Relaxed point defects in CuAlO2 (Pna21)

Each is one defect in a periodic cell, named by the atoms that it adds and removes. Nearby atoms may have rearranged, and its site needn't be the most stable one. Unless it was free, the lattice is the bulk crystal's, which may come from another functional.

One Cu vacancy (Al16Cu15O32, charge -1), loosely relaxed in r2SCAN:
63
Lattice="-5.2222 -6.3812 5.2726 5.2222 -6.3812 5.2726 -5.2222 6.3812 5.2726" pbc="T T T"
O 0.464 -2.227 2.174
O -2.146 -0.941 2.2
Al -0.43 -0.75 2.6
O -0.252 -0.55 4.339
O -2.824 -2.631 4.368
O 2.165 -5.459 4.823
O -3.069 -5.423 4.838
O -0.446 -4.148 4.802
O -3.08 0.936 4.794
Al 0.451 -5.618 5.234
Al 3.053 -3.974 5.223
Al -4.79 0.781 5.208
Al -2.184 2.407 5.225
Al -4.778 -5.573 5.255
Al -2.142 -3.976 5.296
Cu -4.914 -2.138 5.427
Cu 0.284 -2.147 5.407
Cu -2.323 -1.013 5.447
Cu -4.967 4.228 5.42
O 2.83 -3.738 6.947
O -4.986 0.56 6.944
O -5.085 -5.766 6.954
O 0.261 -5.83 6.968
O -2.228 -3.709 7.007
O -2.421 2.586 6.956
O -2.096 -7.41 7.398
O -4.731 -2.277 7.439
O 0.472 -2.201 7.433
O -7.348 -0.943 7.44
O 0.504 -8.648 7.458
O -2.166 -0.927 7.494
Al -5.639 -0.802 7.85
Al -3.048 -8.795 7.859
Al 2.206 -8.802 7.905
Al -0.439 -7.181 7.852
Al -3.022 -2.445 7.886
Al -0.451 -0.76 7.882
Cu 2.287 -5.326 8.041
Cu -0.363 -4.172 7.982
Cu -5.607 -4.24 8.086
Cu -2.906 1.027 8.071
Cu -5.506 2.148 8.054
O -2.863 -9.017 9.599
O -0.221 -6.962 9.585
O -8.081 -2.621 9.592
O -2.867 -2.644 9.631
O -5.429 -0.584 9.585
O -0.22 -0.546 9.611
O -0.46 -10.486 10.072
O -5.693 -4.115 10.089
O -0.466 -4.134 10.063
O -3.072 -5.445 10.208
Al -4.774 -5.586 10.51
Al -2.169 -3.997 10.523
Cu -2.401 -7.334 10.592
Cu -4.899 -2.166 10.7
Cu -2.338 -1.068 10.726
Cu -7.559 -1.048 10.71
O -5.039 -5.786 12.242
O -2.303 -3.753 12.276
Al -3.053 -8.769 13.131
Cu -5.481 -4.206 13.335
Cu -2.874 -5.355 13.359

One Al vacancy (Al15Cu16O32, charge -3), loosely relaxed in r2SCAN:
63
Lattice="-5.2222 -6.3812 5.2726 5.2222 -6.3812 5.2726 -5.2222 6.3812 5.2726" pbc="T T T"
O -2.221 -0.932 2.349
O 0.392 -2.214 2.365
Al -0.552 -0.791 2.923
O -2.817 -2.642 4.339
O -0.406 -0.676 4.673
O -2.865 -5.45 4.843
O 2.176 -5.411 4.79
O -0.372 -4.093 4.758
O -3.117 0.982 4.771
Al 0.469 -5.596 5.177
Al -2.082 -3.971 5.205
Al 3.121 -3.978 5.229
Al -4.821 0.829 5.188
Cu -4.943 -2.106 5.253
Al -2.162 2.398 5.277
Cu 0.649 -2.302 5.428
Cu -2.504 -0.931 5.359
Cu -5.058 4.589 5.768
O 0.202 -5.792 6.904
O -5.004 0.597 6.916
O 2.862 -3.789 6.96
O -2.151 -3.722 6.951
O -2.589 2.615 6.952
Cu -3.259 -5.39 7.277
O 0.466 -8.559 7.384
O -2.168 -7.352 7.424
O -4.692 -2.164 7.36
O -7.295 -0.989 7.406
O -2.151 -0.99 7.397
O -5.094 -5.791 7.512
Cu -5.283 -3.971 7.533
O 0.53 -2.274 7.455
Al -0.486 -7.149 7.795
Al -3.018 -2.47 7.838
Al -3.083 -8.762 7.873
Al 2.112 -8.818 7.89
Al -0.467 -0.904 7.937
Al -5.619 -0.745 7.86
Cu 2.107 -5.365 7.977
Cu -0.27 -4.165 8.043
Cu -2.713 0.975 8.028
Cu -5.59 2.152 8.008
Cu -8.047 0.988 8.147
O -0.277 -6.873 9.524
O -2.959 -2.761 9.546
O -2.876 -9.04 9.598
O -7.96 -2.658 9.575
O -0.544 -0.841 9.633
O -5.324 -0.594 9.564
O -0.548 -4.146 10.042
O -0.427 -10.286 10.145
Cu -8.057 -0.899 10.245
O -3.123 -5.509 10.269
O -5.693 -4.187 10.299
Al -2.232 -4.024 10.507
Cu -2.324 -7.342 10.579
Al -4.821 -5.644 10.651
Cu -4.529 -2.258 10.669
Cu -2.026 -0.725 10.902
O -2.352 -3.743 12.256
O -4.938 -5.9 12.407
Al -2.989 -8.811 13.134
Cu -5.272 -4.715 13.832

One Al vacancy (Al15Cu16O32, charge -2, atomic moments summing to 1 μB), loosely relaxed in r2SCAN:
63
Lattice="-5.2222 -6.3812 5.2726 5.2222 -6.3812 5.2726 -5.2222 6.3812 5.2726" pbc="T T T"
O 0.402 -2.223 2.334
O -2.22 -0.942 2.302
Al -0.558 -0.821 2.905
O -2.821 -2.632 4.333
O -0.393 -0.678 4.646
O 2.179 -5.417 4.822
O -0.385 -4.091 4.773
O -3.118 0.991 4.781
O -2.888 -5.441 4.876
Al 0.458 -5.597 5.186
Al -2.096 -3.959 5.218
Al 3.114 -3.968 5.232
Cu -4.927 -2.124 5.248
Al -4.822 0.84 5.207
Cu -2.489 -0.928 5.346
Al -2.155 2.405 5.275
Cu 0.66 -2.312 5.432
Cu -5.023 4.545 5.721
O 0.199 -5.78 6.92
O -4.988 0.589 6.935
O 2.935 -3.791 6.992
O -2.214 -3.746 6.977
O -2.544 2.638 6.958
Cu -3.271 -5.445 7.316
O 0.443 -8.551 7.393
O -5.098 -5.826 7.441
O 0.532 -2.281 7.446
O -4.699 -2.213 7.375
O -7.288 -0.994 7.411
O -2.143 -0.976 7.391
O -2.197 -7.292 7.47
Cu -5.362 -4.023 7.462
Al -0.493 -7.132 7.82
Al -3.074 -8.753 7.88
Al 2.096 -8.821 7.88
Al -3.011 -2.438 7.86
Al -0.452 -0.891 7.909
Al -5.607 -0.762 7.865
Cu 2.098 -5.372 7.997
Cu -2.711 0.997 8.036
Cu -5.604 2.14 8.026
Cu -0.265 -4.167 8.062
Cu -8.058 0.972 8.166
O -2.878 -9.03 9.607
O -0.278 -6.871 9.551
O -2.965 -2.741 9.565
O -7.981 -2.646 9.586
O -0.517 -0.848 9.615
O -5.332 -0.599 9.573
O -0.543 -4.123 10.06
O -0.426 -10.298 10.163
O -3.129 -5.497 10.206
O -5.698 -4.193 10.224
Cu -8.036 -0.883 10.206
Al -2.239 -4.02 10.51
Cu -2.32 -7.32 10.599
Al -4.82 -5.636 10.627
Cu -4.558 -2.276 10.682
Cu -1.949 -0.676 10.881
O -2.369 -3.759 12.261
O -4.929 -5.879 12.388
Al -2.987 -8.813 13.135
Cu -5.276 -4.707 13.832

One interstitial O atom (Al16Cu16O33, charge -2), loosely relaxed in r2SCAN:
65
Lattice="-5.2222 -6.3812 5.2726 5.2222 -6.3812 5.2726 -5.2222 6.3812 5.2726" pbc="T T T"
O 0.459 -2.319 2.108
Al -0.47 -0.883 2.507
O -0.289 -0.69 4.237
O -3.014 -2.613 4.301
O -3.21 1.073 4.665
O 2.068 -5.254 4.943
O -0.504 -4.02 4.878
O -2.975 -5.187 4.997
Al -4.674 -5.592 5.189
Al -2.176 2.429 5.216
Al 0.387 -5.488 5.295
Al 3.112 -3.911 5.268
Cu 0.704 -2.245 5.346
Al -4.86 0.781 5.256
Cu -4.697 -2.162 5.414
Cu -2.432 -0.525 5.378
Al -2.121 -3.585 5.524
O -1.738 -1.881 6.471
O -5.042 -5.897 6.884
O -2.424 2.563 6.942
O 0.216 -5.78 7.035
O -4.946 0.659 7.004
O -2.158 -7.379 7.35
O 3.049 -7.427 7.312
O -2.38 -4.023 7.277
O 0.402 -8.611 7.419
O 0.654 -2.28 7.396
O -4.609 -2.152 7.414
O -7.22 -0.9 7.459
Al -3.069 -8.813 7.796
Al -0.546 -0.971 7.801
Al 2.097 -8.841 7.855
Al -0.497 -7.159 7.862
Cu 2.19 -5.402 7.852
Al -2.912 -2.409 7.931
Al -5.514 -0.734 7.916
Cu -2.7 0.884 7.898
Cu -5.519 -4.325 8.044
Cu -0.371 -3.946 7.951
Cu -3.126 -5.643 8.1
Cu -5.598 2.25 8.121
Cu -7.942 0.953 8.288
O -2.198 -0.852 8.61
O -2.765 -8.986 9.531
O 0.24 -0.615 9.459
O -0.326 -6.927 9.604
O -3.174 -2.974 9.618
O -7.933 -2.53 9.643
O -5.401 -0.514 9.661
O -0.447 -10.56 10.023
O -5.747 -4.262 10.031
O -0.625 -4.192 10.149
O -3.148 -5.651 10.179
Cu -0.029 -2.359 10.179
Cu -7.502 -0.697 10.396
Al -4.886 -5.745 10.462
Al -2.344 -4.137 10.573
Cu -2.242 -0.902 10.597
Cu -2.178 -7.448 10.728
Cu -4.617 -2.21 10.687
O -5.196 -5.94 12.166
O -2.154 -10.081 12.304
O -2.464 -3.87 12.306
Al -2.9 -8.735 13.184
Cu -5.466 -4.417 13.329

One interstitial Cu atom (Al16Cu17O32, charge +1), loosely relaxed in r2SCAN:
65
Lattice="-5.2222 -6.3812 5.2726 5.2222 -6.3812 5.2726 -5.2222 6.3812 5.2726" pbc="T T T"
O 0.464 -2.225 2.148
O -2.134 -0.9 2.198
Al -0.417 -0.747 2.585
O -0.187 -0.549 4.314
O -2.875 -2.529 4.363
O -3.169 -5.278 4.826
O -0.493 -4.107 4.81
O -3.078 0.876 4.808
O 2.155 -5.426 4.881
Al -4.899 -5.491 5.197
Al 0.437 -5.547 5.249
Al -4.792 0.816 5.202
Al 3.003 -3.929 5.289
Al -2.174 -3.85 5.256
Al -2.193 2.315 5.286
Cu -4.95 -2.138 5.424
Cu -4.911 4.296 5.423
Cu 0.294 -2.109 5.452
Cu -2.255 -0.989 5.469
Cu -2.693 -6.491 6.18
O -5.042 -5.743 6.938
O -4.992 0.638 6.931
O 0.143 -5.837 6.95
O 2.868 -3.759 7.029
O -2.337 -3.684 7.002
O -2.382 2.567 7.008
O -4.737 -2.233 7.426
O 0.498 -8.63 7.46
O 0.448 -2.248 7.468
O -7.371 -0.959 7.498
O -2.147 -0.875 7.486
O -2.132 -7.464 7.611
Al -5.625 -0.743 7.773
Al -3.105 -8.893 7.948
Al 2.204 -8.75 7.899
Al -0.426 -7.197 7.904
Al -3.043 -2.341 7.893
Al -0.429 -0.761 7.871
Cu 2.361 -5.373 8.066
Cu -0.286 -4.256 8.058
Cu -5.531 -4.158 8.075
Cu -2.922 1.041 8.149
Cu -5.545 2.177 8.075
Cu -2.908 -5.112 8.206
O -5.298 -0.513 9.514
O -0.267 -6.935 9.627
O -2.856 -2.593 9.637
O -0.249 -0.522 9.602
O -2.992 -8.999 9.701
O -8.166 -2.714 9.667
O -0.543 -10.411 10.04
Cu -6.761 -1.533 10.01
O -3.042 -5.394 10.135
O -5.71 -4.164 10.104
O -0.445 -4.079 10.06
Al -4.755 -5.602 10.525
Al -2.122 -3.925 10.569
Cu -2.253 -7.381 10.7
Cu -4.56 -2.4 10.741
Cu -2.245 -0.976 10.727
O -4.937 -5.796 12.265
O -2.303 -3.729 12.308
Al -3.084 -8.812 13.177
Cu -2.914 -5.405 13.281
Cu -5.524 -4.186 13.294

One interstitial Al atom (Al17Cu16O32, charge +3), loosely relaxed in r2SCAN:
65
Lattice="-5.2222 -6.3812 5.2726 5.2222 -6.3812 5.2726 -5.2222 6.3812 5.2726" pbc="T T T"
O 0.452 -2.233 2.145
Al -0.489 -0.803 2.604
O -2.943 -2.732 4.255
O -0.22 -0.544 4.31
O 2.114 -5.484 4.731
O -0.493 -4.103 4.756
O -3.03 0.939 4.862
Al 0.409 -5.584 5.165
Al 3.045 -4.063 5.159
Al -4.738 0.857 5.247
Al -4.81 -5.616 5.25
Al -2.148 -3.893 5.29
Cu -2.347 -1.117 5.314
Al -2.171 2.428 5.291
O -3.033 -5.447 5.415
Cu -4.842 -2.211 5.372
Cu 0.123 -2.184 5.36
Cu -4.979 4.342 5.431
O 0.19 -5.758 6.905
O 2.816 -3.799 6.915
O -5 0.568 6.957
O -2.302 2.732 7.008
O -4.873 -5.782 7.089
O -2.408 -3.793 7.112
O -2.096 -0.86 7.291
O 0.394 -8.642 7.387
O -4.75 -2.24 7.387
O 0.428 -2.247 7.4
O 3.031 -7.339 7.473
Al -3.119 -5.444 7.452
O -7.419 -1.069 7.55
O -2.243 -7.086 7.608
Al 2.104 -8.842 7.791
Al -0.403 -7.14 7.785
Al -3.04 -2.255 7.818
Al -5.661 -0.801 7.844
Al -0.392 -0.701 7.763
Al -3.069 -8.717 7.865
Cu -0.179 -4.203 8.042
Al 2.059 -2.569 7.982
Cu -2.848 1.028 7.971
Cu -5.429 2.17 8.01
Cu 2.26 -5.383 8.116
Cu -5.979 -3.952 8.06
O -3.286 -5.046 9.403
O -0.117 -6.921 9.546
O -2.843 -2.342 9.543
O -0.162 -0.518 9.503
O -2.855 -9.048 9.575
O -5.546 -0.55 9.575
O -8.21 -2.65 9.715
Cu -1.876 -6.229 9.778
O -0.485 -4.085 10.027
O -5.722 -4.036 10.024
O -0.453 -10.537 10.08
Cu -7.665 -0.883 10.249
Al -2.202 -3.744 10.321
Al -4.808 -5.493 10.362
Cu -5.001 -2.102 10.659
Cu -2.258 -0.905 10.764
Cu -2.663 -7.914 11.038
O -2.54 -3.783 12.045
O -4.884 -5.749 12.11
Cu -2.677 -5.621 12.494
Cu -5.609 -4.246 13.298

O in place of one Cu atom (Al16Cu15O33, charge -3), loosely relaxed in r2SCAN:
64
Lattice="-5.2222 -6.3812 5.2726 5.2222 -6.3812 5.2726 -5.2222 6.3812 5.2726" pbc="T T T"
O 0.491 -2.174 2.157
O -2.033 -0.755 2.177
Al -0.313 -0.685 2.596
Cu -2.732 1.088 2.782
O -2.781 -2.44 4.226
O -0.151 -0.541 4.346
O -3.038 -5.313 4.619
O -0.373 -4.105 4.668
O 2.159 -5.374 4.772
O -3.146 0.897 4.754
Al -2.099 -3.858 4.992
Al 0.475 -5.553 5.221
Al -4.678 -5.52 5.226
Al 3.104 -3.964 5.207
Al -2.248 2.351 5.248
Al -4.845 0.73 5.253
Cu -4.773 -2.233 5.475
Cu 0.242 -2.116 5.501
Cu -2.45 -0.983 5.673
O -2.22 -3.386 6.609
O -4.902 -5.747 6.926
O 2.795 -3.745 6.916
O 0.22 -5.815 6.957
O -4.946 0.49 6.995
O -2.534 2.497 6.972
O -2.045 -7.541 7.306
O 0.571 -8.56 7.475
O -4.705 -2.38 7.526
O 0.523 -2.154 7.453
O -7.26 -1.052 7.497
Cu -1.33 -4.906 7.662
Cu -2.857 0.71 7.722
Al -3.069 -8.843 7.834
Al 2.306 -8.614 7.783
O -2.208 -1.133 7.76
Al -0.447 -7.179 7.903
Al -5.576 -0.884 7.881
Cu -5.809 2.24 7.904
Al -0.504 -0.866 8.029
Al -3.021 -2.772 8.077
Cu -5.412 -4.331 8.183
O -2.86 -4.481 8.733
O -2.762 -9.003 9.56
O -0.257 -7.037 9.648
O -8.093 -2.662 9.632
O -5.442 -0.52 9.601
O -0.113 -0.561 9.712
O -2.988 -2.419 9.902
O -0.423 -10.492 10.052
O -5.746 -4.208 10.156
O -0.528 -4.21 10.201
Al -2.312 -4.046 10.411
Cu 0.022 -2.368 10.435
Cu -2.564 -7.335 10.509
Cu -4.881 -2.316 10.638
Cu -7.125 -1.078 10.623
Al -4.857 -5.653 10.709
Cu -2.299 -0.8 10.671
O -3.135 -5.557 11.036
O -2.184 -3.518 12.177
O -5.422 -5.803 12.372
Cu -5.224 -4.022 13.076
Al -3.035 -8.804 13.168
Cu -2.929 -5.423 13.157

O in place of one Cu atom (Al16Cu15O33, charge -2, atomic moments summing to 1 μB), loosely relaxed in r2SCAN:
64
Lattice="-5.2222 -6.3812 5.2726 5.2222 -6.3812 5.2726 -5.2222 6.3812 5.2726" pbc="T T T"
O 0.519 -2.167 2.125
O -2.021 -0.778 2.158
Al -0.299 -0.684 2.581
Cu -2.713 1.06 2.801
O -2.779 -2.454 4.239
O -0.149 -0.551 4.335
O -3.048 -5.321 4.609
O -0.378 -4.111 4.696
O 2.159 -5.383 4.792
O -3.129 0.887 4.781
Al -2.104 -3.881 4.997
Al 0.477 -5.555 5.244
Al -4.692 -5.527 5.215
Al 3.092 -3.956 5.217
Al -4.835 0.723 5.235
Cu -5.124 3.969 5.187
Al -2.247 2.351 5.268
Cu -4.846 -2.227 5.463
Cu 0.247 -2.11 5.504
Cu -2.435 -1.082 5.683
O -2.192 -3.422 6.64
O -4.908 -5.73 6.919
O 2.803 -3.749 6.938
O 0.193 -5.787 6.986
O -4.966 0.504 6.978
O -2.486 2.51 6.997
O -2.025 -7.501 7.323
O 0.607 -8.582 7.429
O -4.73 -2.358 7.51
O 0.498 -2.173 7.469
O -7.29 -1.036 7.535
Cu -1.317 -4.795 7.75
O -2.229 -1.12 7.731
Al -3.042 -8.823 7.839
Al 2.33 -8.635 7.787
Cu -2.901 0.739 7.758
Al -0.402 -7.217 7.871
Al -5.595 -0.86 7.887
Cu -5.762 2.268 7.935
Al -0.517 -0.862 8.02
Al -3.06 -2.738 8.072
Cu -5.447 -4.315 8.165
O -2.896 -4.449 8.74
O -2.777 -8.989 9.572
O -0.251 -7.031 9.611
O -5.436 -0.524 9.616
O -8.132 -2.667 9.658
O -0.15 -0.576 9.714
O -2.975 -2.413 9.904
O -0.435 -10.493 10.046
O -5.747 -4.205 10.149
O -0.54 -4.234 10.097
Al -2.303 -4.037 10.43
Cu -2.567 -7.324 10.505
Cu -4.897 -2.337 10.566
Cu -7.132 -1.077 10.62
Cu -2.214 -0.786 10.629
Al -4.868 -5.659 10.7
O -3.139 -5.544 11.021
O -2.142 -3.543 12.19
O -5.419 -5.805 12.365
Cu -2.926 -5.449 13.118
Cu -5.251 -4.016 13.065
Al -3.053 -8.811 13.184

Cu in place of one O atom (Al16Cu17O31, charge +1), loosely relaxed in r2SCAN:
64
Lattice="-5.2222 -6.3812 5.2726 5.2222 -6.3812 5.2726 -5.2222 6.3812 5.2726" pbc="T T T"
O 0.426 -2.31 2.209
Al -0.493 -0.882 2.707
O -2.935 -2.713 4.347
O -0.347 -0.703 4.455
O -3.156 0.921 4.749
O -3.056 -5.497 4.784
O 2.122 -5.464 4.77
O -0.486 -4.128 4.84
Al 3.041 -4.001 5.145
Al -4.757 -5.651 5.22
Al 0.426 -5.587 5.249
Al -4.852 0.803 5.214
Al -2.191 -4.014 5.283
Cu -2.379 -1.027 5.328
Al -2.236 2.331 5.26
Cu 0.573 -2.268 5.404
Cu -4.811 -2.22 5.36
Cu -4.944 4.214 5.485
O 2.887 -3.843 6.918
O 0.243 -5.83 6.998
O -2.406 -3.854 7.029
O -4.966 0.64 6.963
O -2.409 2.598 6.985
Cu -5.949 -4.982 7.249
O -2.226 -7.288 7.44
O 0.541 -2.297 7.443
O -4.655 -2.13 7.44
O -7.306 -1.008 7.394
O -2.038 -0.955 7.361
O 0.382 -8.639 7.466
O 3.034 -7.475 7.479
Cu -3.684 -5.552 7.662
Al -0.351 -0.825 7.835
Al 2.085 -8.922 7.872
Al -3.072 -8.794 7.857
Al -0.521 -7.152 7.9
Cu 2.194 -5.631 7.934
Al -2.929 -2.387 7.858
Al -5.643 -0.696 7.863
Cu -0.246 -4.152 8.009
Cu -2.855 0.933 8.001
Cu -5.616 2.145 8.1
Cu -5.201 -3.367 8.755
O -2.862 -9.005 9.591
O -0.349 -6.953 9.641
O -8.004 -2.679 9.579
O -2.835 -2.522 9.612
O -0.237 -0.616 9.584
O -5.485 -0.546 9.612
O -3.159 -5.407 9.859
O -0.459 -10.558 10.039
O -0.516 -4.111 10.043
O -5.747 -4.285 10.235
Al -2.244 -3.974 10.411
Al -4.763 -5.724 10.52
Cu -2.294 -7.236 10.637
Cu -7.621 -1.072 10.678
Cu -4.986 -2.006 10.793
Cu -1.953 -0.808 10.754
O -2.473 -3.828 12.154
O -4.828 -5.866 12.275
Al -2.971 -8.846 13.12
Cu -2.902 -5.387 13.315
Cu -5.58 -4.264 13.267

Cu in place of one O atom (Al16Cu17O31, charge -1), loosely relaxed in r2SCAN:
64
Lattice="-5.2222 -6.3812 5.2726 5.2222 -6.3812 5.2726 -5.2222 6.3812 5.2726" pbc="T T T"
O 0.522 -2.302 2.293
O -1.994 -0.98 2.975
Al -0.214 -0.856 3.039
O 1.96 -5.166 4.53
O -3.09 -2.774 4.502
O -0.657 -4.278 4.788
O 0.008 -0.701 4.755
O -3.075 1.051 4.805
O -3.255 -5.5 4.913
Al -5.027 -5.626 5.175
Al 0.415 -5.633 5.187
Al 3.045 -3.948 5.218
Cu 0.19 -2.598 5.23
Al -2.314 -4.082 5.337
Cu -2.276 -0.939 5.297
Al -4.769 0.893 5.274
Al -2.088 2.449 5.251
Cu -4.966 -2.122 5.372
Cu -5.092 4.529 5.68
Cu 3.753 -6.117 6.75
O 0.267 -5.745 6.947
O 2.989 -3.718 6.99
O -4.903 0.585 7.006
O -2.294 2.651 6.989
O -2.344 -3.936 7.092
O 0.594 -2.26 7.313
O -2.057 -1.083 7.313
O -2.138 -7.273 7.445
O -4.731 -2.27 7.432
O -7.316 -0.892 7.447
O 0.517 -8.516 7.476
Cu -3.58 -5.718 7.601
Al -0.342 -0.833 7.707
Al -3.035 -2.497 7.824
Al -2.963 -8.783 7.913
Al -0.435 -7.076 7.869
Cu -5.499 -4.384 7.868
Al -5.609 -0.787 7.872
Cu -2.75 0.777 7.859
Cu -5.818 2.148 8.003
Al 2.171 -8.749 8.057
Cu 1.899 -5.258 8.083
Cu -0.366 -4.017 8.078
O -0.105 -0.665 9.416
O -0.209 -6.808 9.588
O -7.945 -2.611 9.58
O -2.881 -2.631 9.564
O -5.467 -0.63 9.618
O -2.801 -8.903 9.654
O -0.491 -10.429 9.951
O -5.631 -4.166 10.061
O -0.424 -4 10.149
O -2.938 -5.368 10.218
Cu -2.301 -0.907 10.305
Al -4.627 -5.53 10.564
Al -2.127 -3.871 10.57
Cu -7.75 -0.952 10.561
Cu -2.116 -7.287 10.66
Cu -4.703 -2.205 10.708
O -4.873 -5.75 12.293
O -2.342 -3.611 12.307
Al -2.966 -8.753 13.137
Cu -2.96 -5.393 13.329
Cu -5.486 -4.17 13.275

Cu in place of one O atom (Al16Cu17O31, charge -3), loosely relaxed in r2SCAN:
64
Lattice="-5.2222 -6.3812 5.2726 5.2222 -6.3812 5.2726 -5.2222 6.3812 5.2726" pbc="T T T"
O -2.102 -0.967 2.154
O 0.542 -2.203 2.288
Al -0.422 -0.769 2.627
O -2.869 -2.688 4.229
O -0.395 -0.566 4.37
O -0.42 -4.145 4.816
O 2.208 -5.469 4.925
O -2.99 -5.445 4.932
O -3.088 0.901 4.891
Al -4.689 -5.564 5.228
Al -2.135 -3.956 5.165
Al 0.5 -5.573 5.308
Al 3.139 -4.037 5.335
Al -4.808 0.803 5.299
Al -2.142 2.316 5.331
Cu -4.682 -2.188 5.389
Cu -2.256 -0.961 5.361
Cu -4.758 4.292 5.416
Cu 0.083 -2.227 5.502
O -2.294 -3.45 6.814
O -5.003 -5.82 6.943
O 0.304 -5.773 7.041
O -5.028 0.54 7.037
O 2.875 -3.743 7.058
O -2.331 2.552 7.053
O 0.533 -8.599 7.372
O -2.031 -7.469 7.477
O -4.717 -2.188 7.471
O 0.47 -2.22 7.527
O -2.121 -0.837 7.513
Al 2.208 -8.813 7.791
O -7.36 -1.018 7.785
Al -0.398 -0.716 7.848
Al -2.984 -8.848 7.938
Al -0.365 -7.171 7.886
Al -3.014 -2.303 7.918
Cu -3.499 -4.991 7.971
Al -5.659 -0.791 7.992
Cu -5.38 2.277 7.973
Cu 2.273 -5.505 8.072
Cu -1.044 -4.524 8.088
Cu -5.736 -4.015 8.07
Cu -3.049 0.936 8.091
O -2.805 -9.17 9.644
O -0.154 -6.956 9.62
Cu -2.278 -5.92 9.609
O -0.162 -0.48 9.57
O -2.844 -2.417 9.68
O -5.381 -0.549 9.71
O -8.091 -2.716 9.756
O -0.396 -10.491 10.129
O -5.668 -4.207 10.153
O -0.214 -3.949 10.28
Al -1.976 -3.773 10.399
Al -4.656 -5.679 10.462
Cu -5.019 -2.346 10.516
Cu -7.521 -0.948 10.681
Cu -1.916 -0.876 10.654
Cu -2.895 -7.671 10.83
Cu -2.725 -5.669 11.979
O -5.032 -5.717 12.241
O -2.26 -3.72 12.173
Al -3.092 -8.843 13.312
Cu -5.596 -4.086 13.314

Cu in place of one O atom (Al16Cu17O31, charge -2, atomic moments summing to 0.6 μB), loosely relaxed in r2SCAN:
64
Lattice="-5.2222 -6.3812 5.2726 5.2222 -6.3812 5.2726 -5.2222 6.3812 5.2726" pbc="T T T"
O -2.102 -0.957 2.153
O 0.54 -2.206 2.279
Al -0.421 -0.774 2.634
O -2.865 -2.674 4.221
O -0.393 -0.567 4.377
O -0.423 -4.144 4.805
O 2.201 -5.466 4.922
O -3.004 -5.448 4.916
O -3.063 0.899 4.88
Al -2.141 -3.96 5.146
Al -4.7 -5.562 5.237
Al 0.492 -5.574 5.309
Al 3.132 -4.034 5.338
Al -4.775 0.806 5.309
Al -2.122 2.319 5.33
Cu -4.68 -2.17 5.376
Cu -2.278 -0.986 5.365
Cu -4.771 4.282 5.407
Cu 0.072 -2.228 5.513
O -2.304 -3.454 6.796
O -5.011 -5.805 6.962
O 0.307 -5.768 7.045
O -5.009 0.543 7.043
O -2.336 2.552 7.05
O 2.89 -3.76 7.069
O 0.523 -8.596 7.381
O -2.039 -7.463 7.469
O -4.722 -2.193 7.455
O 0.477 -2.22 7.529
O -2.12 -0.836 7.5
O -7.351 -1.024 7.731
Al 2.205 -8.808 7.779
Al -2.986 -8.845 7.94
Al -0.374 -7.164 7.888
Cu -3.452 -5.031 7.91
Al -3.017 -2.301 7.897
Al -0.403 -0.725 7.874
Al -5.653 -0.791 7.985
Cu -5.375 2.27 7.977
Cu 2.277 -5.497 8.086
Cu -1.042 -4.522 8.078
Cu -5.703 -4.01 8.102
Cu -3.004 0.953 8.117
O -0.194 -6.926 9.632
Cu -2.269 -5.922 9.607
O -0.181 -0.492 9.601
O -2.801 -9.154 9.653
O -8.063 -2.711 9.749
O -2.851 -2.424 9.658
O -5.39 -0.553 9.707
O -0.398 -10.485 10.141
O -5.642 -4.219 10.152
O -0.212 -3.964 10.274
Al -1.97 -3.76 10.391
Al -4.66 -5.702 10.507
Cu -5.024 -2.34 10.501
Cu -7.546 -0.944 10.682
Cu -1.948 -0.897 10.668
Cu -2.917 -7.661 10.837
Cu -2.74 -5.658 11.994
O -2.262 -3.719 12.162
O -5.041 -5.716 12.277
Al -3.08 -8.846 13.305
Cu -5.597 -4.084 13.333

Cu in place of one Al atom (Al15Cu17O32, charge -2), loosely relaxed in r2SCAN:
64
Lattice="-5.2222 -6.3812 5.2726 5.2222 -6.3812 5.2726 -5.2222 6.3812 5.2726" pbc="T T T"
O -2.173 -0.939 2.249
O 0.435 -2.249 2.267
Al -0.456 -0.748 2.664
O -2.81 -2.653 4.339
O -0.328 -0.568 4.413
O -2.699 -5.503 4.827
O 2.186 -5.403 4.826
O -0.366 -4.055 4.828
O -3.114 0.962 4.787
Cu -4.612 -5.929 5.091
Al 0.473 -5.572 5.214
Al 3.119 -3.948 5.234
Al -4.823 0.819 5.201
Al -2.189 2.407 5.248
Al -2.089 -3.954 5.279
Cu 0.423 -2.16 5.377
Cu -4.974 -2.13 5.362
Cu -2.432 -0.995 5.358
Cu -4.995 4.335 5.579
O 0.218 -5.792 6.941
O -5.034 0.599 6.927
O -2.291 -3.722 7.012
O 2.855 -3.736 6.964
O -2.491 2.608 6.954
O -4.939 -5.779 7.15
O 0.488 -8.595 7.421
O -2.143 -7.358 7.448
O 0.489 -2.256 7.406
O -4.779 -2.24 7.411
O -2.227 -0.95 7.375
O -7.355 -0.931 7.444
Al -0.444 -7.161 7.83
Al -0.514 -0.861 7.814
Al -3.059 -8.792 7.888
Al 2.158 -8.81 7.891
Al -3.092 -2.419 7.878
Al -5.647 -0.765 7.852
Cu -3.126 -5.399 7.969
Cu 2.336 -5.334 8.026
Cu -0.333 -4.207 8.041
Cu -5.54 -4.174 8.068
Cu -2.809 1.029 8.091
Cu -5.474 2.14 8.085
Cu -8.004 1.083 8.164
O -0.575 -0.885 9.533
O -2.885 -9 9.623
O -0.263 -6.9 9.561
O -2.973 -2.652 9.61
O -8.047 -2.648 9.579
O -5.324 -0.556 9.554
O -0.435 -10.313 10.065
O -3.104 -5.446 10.113
O -5.708 -4.121 10.137
O -0.52 -4.113 10.052
Al -4.815 -5.591 10.521
Al -2.22 -3.959 10.492
Cu -7.767 -1.02 10.646
Cu -2.348 -7.362 10.659
Cu -4.801 -2.121 10.689
Cu -2.073 -0.873 10.8
O -5.058 -5.851 12.239
O -2.394 -3.76 12.23
Al -3.041 -8.77 13.136
Cu -5.334 -4.557 13.61
